Relaxed structures: P63/mmc MoS2(0001) on P4/nmm Bi2OS2(001)

9 cells of MoS2(0001) on 5 of Bi2OS2(001), with [1-100] along [110]; the film is strained by +1.6% and −2.2% in the plane and +0.8% along its normal. The learned potential PET-MAD placed the film on the substrate, for up to three pairs of terminations. DFT then relaxed up to 6 Å on each side of the interface, with the rest of the substrate held and the rest of the film rigid, and the same atoms of each slab alone.

The interface (40 Bi, 36 Mo, 20 O and 112 S atoms), relaxed in r2SCAN+rVV10:
208
Lattice="3.9508 3.9508 0 -11.8525 7.9017 0 0 0 64" pbc="T T F"
S 0.004 1.98 7.17
S -7.898 5.93 7.17
S -3.947 5.93 7.17
S 0.004 5.93 7.17
S -7.898 9.881 7.17
Bi -1.984 3.952 7.514
Bi 1.967 3.952 7.514
Bi -9.885 7.903 7.514
Bi -5.935 7.903 7.514
Bi -1.984 7.903 7.514
S -5.926 3.952 9.999
S -1.975 3.952 9.999
S 1.976 3.952 9.999
S -9.876 7.903 9.999
S -5.926 7.903 9.999
Bi 0 1.975 11.334
Bi -7.902 5.926 11.334
Bi -3.951 5.926 11.334
Bi 0 5.926 11.334
Bi -7.902 9.877 11.334
O 0 0 12.589
O -1.975 1.975 12.589
O 1.975 1.975 12.589
O -3.951 3.951 12.589
O 0 3.951 12.589
O -5.926 5.926 12.589
O -1.975 5.926 12.589
O -7.902 7.902 12.589
O -3.951 7.902 12.589
O -5.926 9.877 12.589
Bi -5.926 3.951 13.844
Bi -1.975 3.951 13.844
Bi 1.975 3.951 13.844
Bi -9.877 7.902 13.844
Bi -5.926 7.902 13.844
S 0 1.975 15.195
S -7.902 5.926 15.195
S -3.951 5.926 15.195
S 0 5.926 15.195
S -7.902 9.877 15.195
Bi 0 1.975 17.699
Bi -7.902 5.926 17.699
Bi -3.951 5.926 17.699
Bi 0 5.926 17.699
Bi -7.902 9.877 17.699
S -5.926 3.951 18.06
S -1.975 3.951 18.06
S 1.975 3.951 18.06
S -9.877 7.902 18.06
S -5.926 7.902 18.06
S 0 1.975 21.038
S -7.902 5.926 21.038
S -3.951 5.926 21.038
S 0 5.926 21.038
S -7.902 9.877 21.038
Bi -5.926 3.951 21.399
Bi -1.975 3.951 21.399
Bi 1.975 3.951 21.399
Bi -9.877 7.902 21.399
Bi -5.926 7.902 21.399
S -5.926 3.951 23.903
S -1.975 3.951 23.903
S 1.975 3.951 23.903
S -9.877 7.902 23.903
S -5.926 7.902 23.903
Bi 0 1.975 25.254
Bi -7.902 5.926 25.254
Bi -3.951 5.926 25.254
Bi 0 5.926 25.254
Bi -7.902 9.877 25.254
O 0 0 26.509
O -1.975 1.975 26.509
O 1.975 1.975 26.509
O -3.951 3.951 26.509
O 0 3.951 26.509
O -5.926 5.926 26.509
O -1.975 5.926 26.509
O -7.902 7.902 26.509
O -3.951 7.902 26.509
O -5.926 9.877 26.509
Bi -5.926 3.951 27.764
Bi -1.975 3.951 27.764
Bi 1.975 3.951 27.764
Bi -9.877 7.902 27.764
Bi -5.926 7.902 27.764
S -0.001 1.976 29.097
S -7.904 5.927 29.096
S -3.953 5.925 29.098
S -0.003 5.925 29.099
S -7.905 9.875 29.099
Bi -0.016 1.978 31.579
Bi -7.916 5.929 31.578
Bi -3.963 5.934 31.58
Bi -0.013 5.93 31.58
Bi -7.909 9.889 31.58
S -1.973 3.93 31.863
S 1.99 3.948 31.858
S -9.892 7.867 31.861
S -5.912 7.895 31.858
S -1.978 7.882 31.862
S -2.309 2.245 35.119
S 0.758 3.126 35.12
S 3.839 4.008 35.12
S -4.495 4.449 35.125
S -1.427 5.332 35.125
S -6.702 6.634 35.12
S -3.632 7.518 35.119
S -8.885 8.843 35.127
S -5.819 9.716 35.121
Mo 1.197 1.366 36.681
Mo -1.001 3.561 36.679
Mo 2.073 4.436 36.679
Mo -6.266 4.875 36.679
Mo -3.192 5.759 36.684
Mo -0.117 6.635 36.684
Mo -8.461 7.073 36.681
Mo -5.391 7.949 36.679
Mo -7.58 10.149 36.685
S -2.306 2.249 38.239
S 0.763 3.129 38.238
S 3.838 4.01 38.24
S -4.502 4.448 38.24
S -1.428 5.326 38.24
S -6.698 6.638 38.238
S -3.627 7.521 38.239
S -8.891 8.838 38.24
S -5.817 9.714 38.24
S 1.17 1.339 41.353
S -1.025 3.534 41.353
S 2.047 4.412 41.353
S -6.293 4.851 41.353
S -3.22 5.729 41.353
S -0.147 6.607 41.353
S -8.488 7.046 41.353
S -5.415 7.924 41.353
S -7.61 10.119 41.353
Mo -2.336 2.223 42.911
Mo 0.737 3.101 42.911
Mo 3.81 3.979 42.911
Mo -4.531 4.418 42.911
Mo -1.458 5.296 42.911
Mo -6.726 6.613 42.911
Mo -3.653 7.491 42.911
Mo -8.921 8.808 42.911
Mo -5.848 9.686 42.911
S 1.169 1.338 44.47
S -1.026 3.533 44.47
S 2.047 4.411 44.47
S -6.294 4.85 44.47
S -3.221 5.728 44.47
S -0.148 6.606 44.47
S -8.489 7.045 44.47
S -5.416 7.923 44.47
S -7.611 10.118 44.47
S -2.341 2.224 47.601
S 0.732 3.102 47.601
S 3.804 3.98 47.601
S -4.536 4.419 47.601
S -1.463 5.297 47.601
S -6.731 6.614 47.601
S -3.658 7.492 47.601
S -8.926 8.809 47.601
S -5.853 9.687 47.601
Mo 1.164 1.341 49.16
Mo -1.031 3.535 49.16
Mo 2.042 4.413 49.16
Mo -6.299 4.852 49.16
Mo -3.226 5.73 49.16
Mo -0.153 6.608 49.16
Mo -8.493 7.047 49.16
Mo -5.421 7.925 49.16
Mo -7.615 10.12 49.16
S -2.34 2.225 50.717
S 0.733 3.103 50.717
S 3.806 3.981 50.717
S -4.535 4.42 50.717
S -1.462 5.298 50.717
S -6.73 6.615 50.717
S -3.657 7.493 50.717
S -8.925 8.809 50.717
S -5.852 9.688 50.717
S 1.179 1.355 53.772
S -1.016 3.55 53.772
S 2.057 4.428 53.772
S -6.283 4.867 53.772
S -3.211 5.745 53.772
S -0.138 6.623 53.772
S -8.478 7.061 53.772
S -5.405 7.94 53.772
S -7.6 10.134 53.772
Mo -2.325 2.238 55.33
Mo 0.747 3.116 55.33
Mo 3.82 3.994 55.33
Mo -4.52 4.433 55.33
Mo -1.447 5.311 55.33
Mo -6.715 6.628 55.33
Mo -3.642 7.506 55.33
Mo -8.91 8.823 55.33
Mo -5.837 9.701 55.33
S 1.181 1.354 56.888
S -1.014 3.549 56.888
S 2.058 4.426 56.888
S -6.282 4.865 56.888
S -3.209 5.744 56.888
S -0.136 6.621 56.888
S -8.477 7.06 56.888
S -5.404 7.938 56.888
S -7.599 10.133 56.888

The strained slab of P63/mmc MoS2(0001) alone (36 Mo and 72 S atoms), relaxed in r2SCAN+rVV10:
108
Lattice="3.9508 3.9508 0 -11.8525 7.9017 0 0 0 35.84" pbc="T T F"
S -2.323 2.232 7.069
S 0.75 3.111 7.069
S 3.823 3.989 7.069
S -4.518 4.427 7.069
S -1.445 5.305 7.069
S -6.713 6.622 7.069
S -3.64 7.5 7.069
S -8.908 8.817 7.069
S -5.835 9.695 7.069
Mo 1.181 1.347 8.626
Mo -1.014 3.542 8.626
Mo 2.059 4.42 8.627
Mo -6.282 4.859 8.627
Mo -3.209 5.737 8.627
Mo -0.136 6.614 8.626
Mo -8.477 7.054 8.627
Mo -5.404 7.932 8.626
Mo -7.599 10.127 8.626
S -2.323 2.233 10.184
S 0.749 3.111 10.184
S 3.822 3.99 10.184
S -4.518 4.428 10.184
S -1.446 5.306 10.184
S -6.713 6.623 10.184
S -3.641 7.501 10.184
S -8.908 8.818 10.184
S -5.835 9.696 10.184
S 1.199 1.359 13.237
S -0.996 3.554 13.237
S 2.077 4.432 13.237
S -6.264 4.871 13.237
S -3.191 5.749 13.237
S -0.118 6.627 13.237
S -8.459 7.066 13.237
S -5.386 7.944 13.237
S -7.581 10.139 13.237
Mo -2.307 2.243 14.794
Mo 0.766 3.121 14.794
Mo 3.839 3.999 14.794
Mo -4.502 4.438 14.794
Mo -1.429 5.316 14.794
Mo -6.697 6.633 14.794
Mo -3.624 7.511 14.794
Mo -8.892 8.828 14.794
Mo -5.819 9.706 14.794
S 1.198 1.358 16.354
S -0.997 3.553 16.354
S 2.076 4.431 16.354
S -6.265 4.87 16.354
S -3.192 5.748 16.354
S -0.119 6.626 16.354
S -8.46 7.065 16.354
S -5.387 7.943 16.354
S -7.582 10.138 16.354
S -2.312 2.244 19.485
S 0.761 3.122 19.485
S 3.834 4 19.485
S -4.507 4.439 19.485
S -1.434 5.317 19.485
S -6.702 6.634 19.485
S -3.629 7.512 19.485
S -8.897 8.829 19.485
S -5.824 9.707 19.485
Mo 1.193 1.36 21.043
Mo -1.002 3.555 21.043
Mo 2.071 4.433 21.043
Mo -6.269 4.872 21.043
Mo -3.197 5.75 21.043
Mo -0.124 6.628 21.043
Mo -8.464 7.067 21.043
Mo -5.391 7.945 21.043
Mo -7.586 10.14 21.043
S -2.311 2.245 22.601
S 0.762 3.123 22.601
S 3.835 4.001 22.601
S -4.506 4.44 22.601
S -1.433 5.318 22.601
S -6.701 6.635 22.601
S -3.628 7.513 22.601
S -8.896 8.829 22.601
S -5.823 9.707 22.601
S 1.208 1.375 25.655
S -0.987 3.57 25.655
S 2.086 4.448 25.655
S -6.254 4.886 25.655
S -3.181 5.764 25.655
S -0.109 6.643 25.655
S -8.449 7.081 25.655
S -5.376 7.959 25.655
S -7.571 10.154 25.655
Mo -2.296 2.258 27.213
Mo 0.777 3.136 27.213
Mo 3.849 4.014 27.213
Mo -4.491 4.453 27.213
Mo -1.418 5.331 27.213
Mo -6.686 6.648 27.213
Mo -3.613 7.526 27.213
Mo -8.881 8.843 27.213
Mo -5.808 9.721 27.213
S 1.21 1.374 28.771
S -0.985 3.568 28.771
S 2.088 4.446 28.771
S -6.253 4.885 28.771
S -3.18 5.763 28.771
S -0.107 6.641 28.771
S -8.448 7.08 28.771
S -5.375 7.958 28.771
S -7.57 10.153 28.771
